Relaxed structures: Im-3m Ta(100) on R-3c MgCO3(10-14)

6 cells of Ta(100) on 2 of MgCO3(10-14), with [01-1] along [1-210]; the film is strained by +3.9% and −0.9% in the plane and −1.9% along its normal. The learned potential PET-MAD placed the film on the substrate, for up to three pairs of terminations. DFT then relaxed up to 6 Å on each side of the interface, with the rest of the substrate held and the rest of the film rigid, and the same atoms of each slab alone.

The strained slab of Im-3m Ta(100) alone (Ta42), relaxed in r2SCAN+rVV10:
42
Lattice="4.619 0 0 0 14.5215 0 0 0 22.4" pbc="T T F"
Ta 3.901 1.674 6.504
Ta 1.592 4.094 6.504
Ta 3.901 6.514 6.504
Ta 1.592 8.935 6.504
Ta 3.901 11.355 6.504
Ta 1.592 13.775 6.504
Ta 1.593 1.674 7.912
Ta 3.902 4.094 7.912
Ta 1.593 6.514 7.912
Ta 3.902 8.935 7.912
Ta 1.593 11.355 7.912
Ta 3.902 13.775 7.912
Ta 3.903 1.674 9.533
Ta 1.593 4.095 9.533
Ta 3.903 6.515 9.533
Ta 1.593 8.935 9.533
Ta 3.903 11.355 9.533
Ta 1.593 13.776 9.533
Ta 1.594 1.675 11.197
Ta 3.904 4.095 11.197
Ta 1.594 6.515 11.197
Ta 3.904 8.935 11.197
Ta 1.594 11.356 11.197
Ta 3.904 13.776 11.197
Ta 3.904 1.674 12.839
Ta 1.594 4.094 12.839
Ta 3.904 6.514 12.839
Ta 1.594 8.934 12.839
Ta 3.904 11.355 12.839
Ta 1.594 13.775 12.839
Ta 1.591 1.671 14.49
Ta 3.9 4.092 14.49
Ta 1.591 6.512 14.49
Ta 3.9 8.932 14.49
Ta 1.591 11.352 14.49
Ta 3.9 13.773 14.49
Ta 3.899 1.671 15.891
Ta 1.589 4.091 15.891
Ta 3.899 6.511 15.891
Ta 1.589 8.932 15.891
Ta 3.899 11.352 15.891
Ta 1.589 13.772 15.891
